Relaxed point defects in AlIn2N3 (I-4m2)

Each is one defect in a periodic cell, named by the atoms that it adds and removes. Nearby atoms may have rearranged, and its site needn't be the most stable one. Unless it was free, the lattice is the bulk crystal's, which may come from another functional.

One N vacancy (Al12In24N35, net moment 0.8 μB), relaxed in r2SCAN+rVV10:
71
Lattice="-10.0836 3.3612 0 -5.0418 8.403 -7.2125 5.0418 -8.403 -7.2125" pbc="T T T"
Al -0.001 -0.012 -14.402
N -6.727 1.674 -13.465
N -3.367 1.678 -13.466
In -5.046 1.638 -12.13
In -8.41 1.674 -12.13
In -1.682 1.681 -12.133
N -5.072 -0.116 -10.855
N 1.621 -3.369 -10.807
N -1.695 -0.003 -10.816
N -8.408 3.359 -10.818
N -5.042 3.361 -10.84
N -11.759 6.725 -10.818
In -3.53 -3.365 -9.469
In -0.077 -3.366 -9.498
In -6.756 -0.018 -9.51
In -3.386 -0.017 -9.513
In -0.008 -0.003 -9.502
In -6.721 3.357 -9.509
In -3.363 3.365 -9.509
In -10.076 6.725 -9.502
In -6.698 6.74 -9.513
N 0 -5.042 -8.157
N -0.005 -1.685 -8.166
N -6.72 1.671 -8.177
N -3.377 1.675 -8.186
N -10.084 5.042 -8.169
N -6.707 5.047 -8.186
N -3.363 5.052 -8.177
N -10.079 8.408 -8.166
N -6.724 -1.668 -8.137
N -3.365 -1.671 -8.146
Al -1.673 -5.044 -7.199
Al 1.673 -5.04 -7.199
Al -5.04 -1.668 -7.189
Al -1.676 -1.686 -7.21
Al -8.404 1.672 -7.222
Al -5.045 1.68 -7.215
Al -1.693 1.679 -7.236
Al -8.39 5.044 -7.236
Al -5.039 5.043 -7.215
Al -11.763 8.411 -7.222
Al -8.408 8.409 -7.21
N -5.042 -3.361 -6.254
N -1.675 -3.359 -6.254
N 1.685 -3.355 -6.253
N -1.687 0.003 -6.279
N -8.385 3.361 -6.287
N -5.042 3.361 -6.255
N -11.782 6.723 -6.287
N -8.397 6.719 -6.279
N -5.029 0.014 -6.242
N -5.054 6.708 -6.242
In -10.075 3.515 -4.957
In -10.092 6.568 -4.957
In -3.359 -3.361 -4.921
In 0.005 -3.318 -4.917
In -6.715 0.006 -4.917
In -3.34 0.009 -4.912
In -6.729 3.365 -4.919
In -3.354 3.357 -4.919
In -6.743 6.714 -4.912
N -3.347 -1.678 -3.604
N 0.03 -1.565 -3.643
N -6.663 1.688 -3.595
N -3.225 1.687 -3.568
N -6.859 5.036 -3.568
In -8.37 1.699 -2.297
In -4.965 1.685 -2.285
In -1.512 1.685 -2.256
N -1.677 -0.009 -0.933
N -8.402 3.349 -0.925
